Relaxed structures from a DFT study of interstitial F at the Frank partial of interstitial type in Si (Fd-3m)

They can include metastable forms and reference structures, such as a clean host or a free molecule. Learned potentials proposed many of the starting structures, and made any amorphous part.

The defect in the dipole's cell (FSi624, charge +1), relaxed in r2SCAN:
625
Lattice="20.0514 -20.3168 -0.0005 20.2121 20.3168 -0.0013 0 0 15.3992" pbc="T T T"
Si 25.355 -12.399 0.02
Si 18.645 -9.761 0.018
Si 14.127 -9.147 0.003
Si 20.893 -9.018 0.039
Si 14.138 -6.759 0.042
Si 25.547 6.82 0.036
Si 18.798 9.022 0.038
Si 25.575 9.208 0
Si 21.044 9.776 0.016
Si 14.339 12.394 0.02
Si 25.37 -10.057 0.058
Si 27.656 -9.534 0.102
Si 27.654 -7.154 0.118
Si 20.914 -6.668 0.079
Si 29.923 -6.592 0.132
Si 23.194 -5.993 0.1
Si 16.372 -5.893 0.067
Si 23.226 -3.621 0.14
Si 16.384 -3.515 0.118
Si 11.8 -2.808 0.12
Si 18.662 -2.737 0.128
Si 21.029 2.753 0.127
Si 27.859 3.351 0.091
Si 23.302 3.546 0.114
Si 16.451 3.604 0.139
Si 23.321 5.926 0.064
Si 16.494 5.98 0.099
Si 9.777 6.557 0.132
Si 18.772 6.671 0.078
Si 12.042 7.135 0.119
Si 12.04 9.515 0.102
Si 14.323 10.051 0.058
Si 29.949 -4.205 0.18
Si 25.518 -2.95 0.167
Si 18.71 -0.365 0.192
Si 20.985 0.381 0.192
F 28.149 1.571 0.195
Si 14.165 2.893 0.167
Si 9.757 4.161 0.176
Si 25.447 -0.528 0.283
Si 14.175 0.473 0.28
Si 11.914 -0.293 0.426
Si 27.764 -0.24 0.462
Si 8.298 -1.334 1.472
Si 31.37 1.349 1.468
Si 6.01 -1.133 1.596
Si 33.662 1.144 1.597
Si 19.742 -19.146 1.75
Si 35.845 -1.948 1.739
Si 33.734 -1.118 1.659
Si 5.951 1.128 1.653
Si 3.84 1.957 1.738
Si 37.807 1.979 1.732
Si 22.085 18.353 1.731
Si 19.938 19.16 1.749
Si 17.559 -15.996 1.835
Si 6.385 -4.758 1.84
Si 8.504 -3.628 1.84
Si 31.184 3.656 1.836
Si 33.308 4.786 1.836
Si 22.129 16.012 1.835
Si 24.116 -16.062 1.869
Si 19.753 -15.205 1.854
Si 26.441 -13.255 1.945
Si 13.083 -13.201 1.868
Si 19.75 -12.875 1.897
Si 15.266 -12.228 1.888
Si 21.985 -12.15 1.919
Si 15.273 -9.87 1.925
Si 10.813 -9.556 1.893
Si 17.502 -9.017 1.947
Si 10.856 -7.18 1.888
Si 33.335 -4.742 1.9
Si 35.627 -4.248 1.869
Si 6.36 4.737 1.898
Si 28.845 7.252 1.895
Si 22.192 9.04 1.945
Si 28.886 9.625 1.895
Si 24.417 9.905 1.925
Si 17.706 12.154 1.919
Si 24.428 12.26 1.886
Si 19.939 12.886 1.897
Si 13.255 13.249 1.946
Si 26.612 13.234 1.866
Si 19.936 15.217 1.853
Si 28.74 -10.449 2.032
Si 22.005 -9.816 1.961
Si 24.281 -9.196 1.986
Si 31.007 -7.513 2.045
Si 24.299 -6.836 2.023
Si 17.518 -6.655 1.988
Si 26.581 -6.233 2.05
Si 12.979 -6.024 1.971
Si 19.781 -5.883 2.008
Si 12.967 -3.589 2.035
Si 19.812 -3.519 2.049
Si 15.229 -2.734 2.05
Si 24.455 2.76 2.042
Si 19.88 3.533 2.049
Si 19.913 5.896 2.006
Si 26.705 6.126 1.979
Si 13.109 6.203 2.048
Si 22.173 6.678 1.988
Si 15.388 6.825 2.021
Si 8.693 7.49 2.042
Si 15.411 9.188 1.986
Si 17.684 9.819 1.961
Si 10.957 10.428 2.032
Si 26.613 -3.832 2.095
Si 22.101 -2.79 2.07
Si 22.122 -0.41 2.125
Si 17.571 0.423 2.124
Si 17.594 2.799 2.067
Si 10.792 3.155 2.136
Si 26.687 3.694 2.09
Si 13.071 3.798 2.083
Si 28.905 -3.257 2.164
Si 15.304 -0.34 2.177
Si 24.39 0.356 2.191
Si 10.877 0.719 2.425
Si 28.845 -0.858 2.524
Si 8.825 -0.065 3.334
Si 30.879 0.066 3.336
Si 5.033 -1.922 3.543
Si 34.643 1.939 3.543
Si 32.547 -1.599 3.583
Si 2.877 -1.155 3.646
Si 36.799 1.17 3.644
Si 7.151 1.598 3.573
Si 20.754 -18.342 3.679
Si 36.84 -1.143 3.664
Si 2.841 1.157 3.662
Si 18.927 18.356 3.679
Si 20.828 -16.001 3.774
Si 23.045 -15.265 3.797
Si 16.465 -15.227 3.765
Si 23.076 -12.952 3.841
Si 16.43 -12.906 3.808
Si 18.643 -12.1 3.826
Si 11.957 -10.223 3.817
Si 9.707 -6.529 3.804
Si 5.18 -4.21 3.756
Si 9.727 -4.141 3.788
Si 32.252 -3.885 3.821
Si 7.444 3.881 3.82
Si 29.971 4.18 3.785
Si 34.508 4.231 3.752
Si 29.991 6.573 3.802
Si 32.126 7.73 3.795
Si 27.737 10.27 3.821
Si 21.05 12.116 3.825
Si 27.783 12.631 3.797
Si 23.26 12.928 3.808
Si 16.616 12.957 3.841
Si 23.224 15.249 3.766
Si 16.645 15.271 3.797
Si 18.859 16.013 3.774
Si 25.355 -12.399 3.871
Si 25.37 -10.057 3.91
Si 18.647 -9.759 3.868
Si 14.118 -9.16 3.853
Si 20.896 -9.013 3.889
Si 14.134 -6.768 3.892
Si 20.919 -6.662 3.929
Si 16.369 -5.897 3.917
Si 23.325 5.921 3.915
Si 16.495 5.979 3.949
Si 18.773 6.671 3.929
Si 25.548 6.824 3.907
Si 18.798 9.022 3.888
Si 25.573 9.21 3.858
Si 21.044 9.775 3.867
Si 14.323 10.051 3.909
Si 14.339 12.394 3.872
Si 27.656 -9.534 3.954
Si 27.655 -7.154 3.973
Si 29.925 -6.596 3.992
Si 23.199 -5.979 3.951
Si 23.239 -3.602 3.992
Si 16.382 -3.518 3.968
Si 25.526 -2.9 4.021
Si 11.8 -2.808 3.97
Si 18.66 -2.739 3.979
Si 18.709 -0.366 4.041
Si 20.984 0.379 4.044
Si 21.033 2.751 3.977
Si 27.913 2.83 3.962
Si 14.165 2.893 4.017
Si 23.31 3.537 3.97
Si 16.451 3.604 3.99
Si 9.757 4.161 4.026
Si 9.777 6.557 3.982
Si 12.042 7.135 3.97
Si 12.041 9.515 3.954
Si 29.95 -4.213 4.055
Si 25.517 -0.476 4.135
Si 14.175 0.473 4.129
Si 11.914 -0.294 4.276
Si 27.774 0.287 4.283
Si 8.298 -1.334 5.322
Si 31.383 1.347 5.328
Si 6.01 -1.132 5.446
Si 33.672 1.146 5.449
Si 33.739 -1.116 5.513
Si 5.95 1.129 5.503
Si 19.74 -19.145 5.599
Si 35.848 -1.948 5.591
Si 3.839 1.957 5.588
Si 37.804 1.98 5.58
Si 22.084 18.355 5.581
Si 19.936 19.161 5.6
Si 24.116 -16.062 5.719
Si 17.558 -15.995 5.685
Si 19.753 -15.204 5.703
Si 13.08 -13.205 5.716
Si 19.752 -12.873 5.747
Si 15.263 -12.229 5.736
Si 10.809 -9.567 5.74
Si 10.856 -7.188 5.737
Si 6.384 -4.757 5.691
Si 33.334 -4.739 5.749
Si 35.627 -4.249 5.72
Si 8.503 -3.628 5.69
Si 31.189 3.649 5.686
Si 6.36 4.737 5.748
Si 33.306 4.785 5.686
Si 28.839 7.222 5.736
Si 28.887 9.602 5.739
Si 24.427 12.261 5.739
Si 19.938 12.887 5.746
Si 26.611 13.236 5.717
Si 19.936 15.218 5.703
Si 22.128 16.014 5.683
Si 26.441 -13.255 5.795
Si 21.987 -12.147 5.769
Si 15.272 -9.872 5.775
Si 22.008 -9.812 5.811
Si 24.284 -9.188 5.836
Si 17.501 -9.018 5.796
Si 17.517 -6.656 5.838
Si 12.978 -6.028 5.82
Si 26.721 6.054 5.815
Si 22.175 6.674 5.838
Si 22.193 9.037 5.795
Si 15.411 9.187 5.836
Si 17.684 9.819 5.81
Si 24.416 9.905 5.779
Si 17.706 12.154 5.768
Si 13.255 13.252 5.796
Si 28.741 -10.449 5.882
Si 31.007 -7.514 5.9
Si 24.306 -6.825 5.872
Si 26.587 -6.211 5.898
Si 19.78 -5.884 5.857
Si 26.624 -3.803 5.935
Si 12.967 -3.592 5.885
Si 19.811 -3.52 5.899
Si 22.099 -2.791 5.919
Si 15.228 -2.735 5.9
Si 24.469 2.747 5.896
Si 17.595 2.798 5.917
Si 19.882 3.531 5.899
Si 26.728 3.609 5.877
Si 13.071 3.797 5.932
Si 19.915 5.895 5.856
Si 13.109 6.202 5.897
Si 15.388 6.824 5.871
Si 8.694 7.49 5.892
Si 10.958 10.428 5.885
Si 28.902 -3.164 5.989
Si 22.124 -0.414 5.975
Si 15.304 -0.341 6.027
Si 17.57 0.422 5.974
Si 24.389 0.35 6.029
Si 10.791 3.155 5.986
Si 28.818 -0.72 6.286
Si 10.877 0.719 6.275
Si 8.825 -0.065 7.184
Si 30.864 0.075 7.192
Si 5.032 -1.919 7.393
Si 32.536 -1.59 7.43
Si 7.15 1.598 7.423
Si 34.647 1.939 7.398
Si 20.752 -18.342 7.529
Si 2.876 -1.155 7.497
Si 36.841 -1.143 7.516
Si 2.838 1.157 7.513
Si 36.802 1.171 7.496
Si 18.927 18.355 7.53
Si 20.829 -16 7.623
Si 23.046 -15.264 7.646
Si 16.465 -15.227 7.615
Si 5.178 -4.207 7.605
Si 9.727 -4.144 7.637
Si 29.965 4.171 7.632
Si 34.508 4.23 7.603
Si 29.988 6.564 7.649
Si 32.122 7.725 7.643
Si 27.784 12.623 7.643
Si 16.647 15.27 7.646
Si 23.222 15.253 7.614
Si 18.86 16.013 7.624
Si 23.077 -12.951 7.69
Si 16.429 -12.906 7.657
Si 25.357 -12.396 7.72
Si 18.642 -12.099 7.675
Si 11.955 -10.227 7.665
Si 18.648 -9.759 7.717
Si 14.116 -9.162 7.702
Si 20.897 -9.012 7.738
Si 14.134 -6.77 7.741
Si 9.707 -6.533 7.651
Si 32.25 -3.877 7.669
Si 7.444 3.881 7.669
Si 25.562 6.792 7.737
Si 18.797 9.021 7.738
Si 25.58 9.188 7.699
Si 21.043 9.775 7.716
Si 27.739 10.259 7.663
Si 21.049 12.116 7.675
Si 14.34 12.395 7.721
Si 23.257 12.934 7.655
Si 16.617 12.957 7.691
Si 25.372 -10.053 7.758
Si 27.657 -9.528 7.802
Si 27.655 -7.146 7.818
Si 20.921 -6.661 7.778
Si 29.919 -6.567 7.831
Si 23.2 -5.975 7.799
Si 16.368 -5.898 7.767
Si 23.243 -3.599 7.84
Si 16.381 -3.518 7.818
Si 11.8 -2.809 7.819
Si 18.66 -2.739 7.828
Si 21.037 2.75 7.826
Si 27.898 2.827 7.816
Si 23.314 3.533 7.815
Si 16.451 3.603 7.839
Si 23.329 5.915 7.764
Si 16.495 5.978 7.799
Si 9.777 6.556 7.832
Si 18.772 6.671 7.777
Si 12.043 7.132 7.819
Si 12.042 9.511 7.803
Si 14.323 10.051 7.758
Si 29.939 -4.167 7.878
Si 25.529 -2.891 7.867
Si 18.709 -0.367 7.891
Si 20.984 0.377 7.891
Si 14.165 2.892 7.867
Si 9.757 4.161 7.876
Si 25.519 -0.468 7.979
Si 14.175 0.472 7.979
Si 11.914 -0.294 8.125
Si 27.776 0.304 8.13
Si 8.298 -1.333 9.17
Si 31.383 1.354 9.178
Si 6.01 -1.132 9.296
Si 33.671 1.147 9.302
Si 35.841 -1.947 9.44
Si 33.731 -1.115 9.362
Si 5.95 1.129 9.353
Si 3.839 1.957 9.438
Si 37.804 1.98 9.434
Si 22.084 18.354 9.432
Si 19.74 -19.145 9.45
Si 17.559 -15.995 9.534
Si 6.384 -4.757 9.537
Si 8.503 -3.628 9.538
Si 31.19 3.653 9.531
Si 33.307 4.787 9.536
Si 22.128 16.014 9.535
Si 19.937 19.161 9.451
Si 24.116 -16.061 9.568
Si 19.754 -15.203 9.553
Si 26.441 -13.255 9.644
Si 13.082 -13.203 9.563
Si 19.753 -12.873 9.596
Si 15.264 -12.228 9.585
Si 21.987 -12.146 9.618
Si 15.273 -9.871 9.623
Si 10.809 -9.566 9.588
Si 17.501 -9.018 9.645
Si 10.856 -7.188 9.585
Si 33.336 -4.738 9.594
Si 35.628 -4.248 9.567
Si 6.36 4.738 9.597
Si 28.839 7.223 9.581
Si 22.192 9.037 9.643
Si 28.887 9.603 9.586
Si 24.415 9.907 9.613
Si 17.706 12.154 9.619
Si 24.427 12.262 9.58
Si 19.938 12.887 9.596
Si 26.611 13.236 9.56
Si 13.254 13.253 9.644
Si 19.935 15.218 9.553
Si 28.741 -10.448 9.729
Si 22.009 -9.811 9.66
Si 24.285 -9.187 9.685
Si 31.006 -7.513 9.732
Si 24.306 -6.824 9.72
Si 17.518 -6.656 9.687
Si 26.587 -6.211 9.745
Si 12.978 -6.027 9.669
Si 19.78 -5.884 9.706
Si 12.967 -3.591 9.734
Si 19.812 -3.52 9.749
Si 15.228 -2.735 9.749
Si 24.468 2.747 9.748
Si 19.882 3.531 9.746
Si 26.727 3.61 9.732
Si 19.914 5.895 9.705
Si 26.72 6.055 9.666
Si 13.109 6.202 9.747
Si 22.174 6.674 9.683
Si 15.388 6.824 9.721
Si 8.693 7.49 9.741
Si 15.411 9.187 9.685
Si 17.684 9.819 9.66
Si 10.957 10.429 9.727
Si 26.625 -3.803 9.779
Si 28.903 -3.16 9.836
Si 22.1 -2.791 9.767
Si 22.123 -0.414 9.823
Si 17.571 0.422 9.824
Si 17.595 2.798 9.766
Si 10.791 3.155 9.835
Si 13.071 3.796 9.782
Si 15.304 -0.341 9.877
Si 24.387 0.35 9.872
Si 28.815 -0.714 10.133
Si 10.877 0.718 10.125
Si 8.825 -0.066 11.033
Si 30.86 0.084 11.043
Si 5.033 -1.922 11.243
Si 32.528 -1.589 11.281
Si 2.878 -1.155 11.347
Si 36.798 1.17 11.348
Si 7.151 1.598 11.273
Si 34.642 1.94 11.251
Si 20.754 -18.342 11.379
Si 36.838 -1.143 11.365
Si 2.84 1.157 11.362
Si 18.925 18.355 11.38
Si 20.828 -16.001 11.473
Si 23.045 -15.264 11.496
Si 16.467 -15.226 11.464
Si 23.076 -12.952 11.54
Si 16.431 -12.905 11.505
Si 18.644 -12.099 11.524
Si 11.957 -10.222 11.514
Si 9.707 -6.529 11.499
Si 5.18 -4.21 11.454
Si 9.727 -4.141 11.486
Si 32.256 -3.88 11.515
Si 7.444 3.881 11.519
Si 29.97 4.184 11.476
Si 34.511 4.232 11.451
Si 29.992 6.575 11.495
Si 32.127 7.731 11.49
Si 25.572 9.214 11.539
Si 27.737 10.271 11.505
Si 21.05 12.116 11.524
Si 27.783 12.632 11.489
Si 23.261 12.928 11.504
Si 16.616 12.957 11.54
Si 23.224 15.249 11.464
Si 16.644 15.271 11.496
Si 18.859 16.013 11.474
Si 25.355 -12.398 11.569
Si 25.37 -10.056 11.607
Si 18.648 -9.759 11.566
Si 14.118 -9.159 11.551
Si 20.896 -9.013 11.588
Si 14.134 -6.767 11.591
Si 20.92 -6.662 11.627
Si 23.199 -5.978 11.648
Si 16.369 -5.897 11.616
Si 23.324 5.921 11.613
Si 16.495 5.979 11.649
Si 18.772 6.671 11.626
Si 25.545 6.829 11.563
Si 18.798 9.022 11.588
Si 21.044 9.775 11.564
Si 14.323 10.051 11.607
Si 14.339 12.394 11.569
Si 27.656 -9.533 11.651
Si 27.654 -7.153 11.664
Si 29.923 -6.593 11.669
Si 29.952 -4.209 11.696
Si 23.241 -3.603 11.688
Si 16.382 -3.518 11.667
Si 25.528 -2.901 11.713
Si 11.8 -2.808 11.669
Si 18.66 -2.739 11.677
Si 18.71 -0.367 11.742
Si 20.985 0.378 11.74
Si 21.032 2.751 11.676
Si 27.91 2.831 11.668
Si 14.165 2.893 11.716
Si 23.308 3.536 11.66
Si 16.451 3.604 11.688
Si 9.757 4.161 11.726
Si 9.777 6.557 11.681
Si 12.042 7.136 11.668
Si 12.04 9.516 11.65
Si 25.513 -0.48 11.821
Si 14.175 0.473 11.829
Si 11.914 -0.294 11.975
Si 27.764 0.285 11.986
Si 8.298 -1.334 13.02
Si 31.372 1.356 13.038
Si 6.011 -1.133 13.145
Si 33.727 -1.116 13.211
Si 5.951 1.128 13.203
Si 33.662 1.147 13.154
Si 19.742 -19.146 13.3
Si 35.838 -1.946 13.29
Si 3.84 1.957 13.287
Si 37.806 1.98 13.282
Si 22.085 18.353 13.28
Si 19.938 19.16 13.299
Si 24.116 -16.062 13.418
Si 17.559 -15.996 13.384
Si 19.753 -15.204 13.403
Si 13.086 -13.198 13.411
Si 19.751 -12.874 13.446
Si 15.268 -12.226 13.434
Si 10.813 -9.555 13.436
Si 10.856 -7.18 13.434
Si 6.385 -4.759 13.389
Si 33.334 -4.741 13.445
Si 35.626 -4.248 13.418
Si 8.504 -3.628 13.388
Si 31.194 3.667 13.374
Si 6.36 4.737 13.447
Si 33.315 4.791 13.385
Si 28.845 7.254 13.421
Si 28.885 9.627 13.43
Si 24.428 12.26 13.433
Si 19.939 12.886 13.445
Si 26.613 13.234 13.413
Si 19.936 15.217 13.402
Si 22.129 16.012 13.384
Si 26.441 -13.255 13.493
Si 21.986 -12.148 13.468
Si 15.274 -9.869 13.473
Si 22.006 -9.814 13.51
Si 24.283 -9.193 13.534
Si 17.502 -9.017 13.495
Si 17.518 -6.655 13.537
Si 12.98 -6.024 13.519
Si 26.679 3.711 13.503
Si 26.703 6.135 13.493
Si 22.173 6.678 13.533
Si 22.192 9.04 13.493
Si 15.411 9.188 13.534
Si 17.684 9.819 13.51
Si 24.417 9.905 13.468
Si 17.706 12.154 13.468
Si 13.254 13.25 13.493
Si 28.74 -10.449 13.58
Si 31.006 -7.512 13.586
Si 24.302 -6.831 13.569
Si 26.585 -6.226 13.593
Si 19.78 -5.883 13.556
Si 26.625 -3.82 13.621
Si 12.967 -3.589 13.584
Si 19.812 -3.519 13.598
Si 22.101 -2.792 13.616
Si 15.229 -2.734 13.599
Si 17.593 2.799 13.616
Si 24.455 2.759 13.599
Si 19.88 3.533 13.596
Si 13.07 3.798 13.632
Si 19.913 5.896 13.555
Si 13.109 6.203 13.596
Si 15.388 6.825 13.57
Si 8.693 7.49 13.591
Si 10.957 10.429 13.579
Si 28.927 -3.255 13.657
Si 22.122 -0.411 13.675
Si 15.304 -0.34 13.727
Si 17.571 0.423 13.674
Si 24.391 0.35 13.711
Si 10.792 3.155 13.685
Si 28.861 -0.854 13.916
Si 10.877 0.719 13.975
Si 8.825 -0.066 14.883
Si 30.854 0.059 14.889
Si 5.033 -1.922 15.092
Si 32.532 -1.6 15.133
Si 7.151 1.597 15.123
Si 34.646 1.939 15.098
Si 20.755 -18.343 15.228
Si 2.878 -1.156 15.196
Si 36.841 -1.143 15.212
Si 2.841 1.156 15.212
Si 36.801 1.17 15.197
Si 18.927 18.355 15.228
Si 20.829 -16.001 15.323
Si 23.046 -15.265 15.346
Si 16.466 -15.228 15.315
Si 5.181 -4.21 15.305
Si 9.727 -4.142 15.337
Si 34.51 4.23 15.303
Si 30.041 4.324 15.326
Si 30.016 6.675 15.348
Si 32.156 7.771 15.342
Si 27.784 12.629 15.343
Si 23.224 15.249 15.314
Si 16.645 15.271 15.346
Si 18.859 16.013 15.323
Si 23.075 -12.952 15.39
Si 16.429 -12.906 15.357
Si 18.641 -12.101 15.375
Si 11.966 -10.194 15.365
Si 9.708 -6.531 15.351
Si 32.255 -3.888 15.37
Si 7.444 3.881 15.369
Si 27.74 10.266 15.363
Si 21.05 12.116 15.374
Si 23.261 12.928 15.356
Si 16.616 12.957 15.39
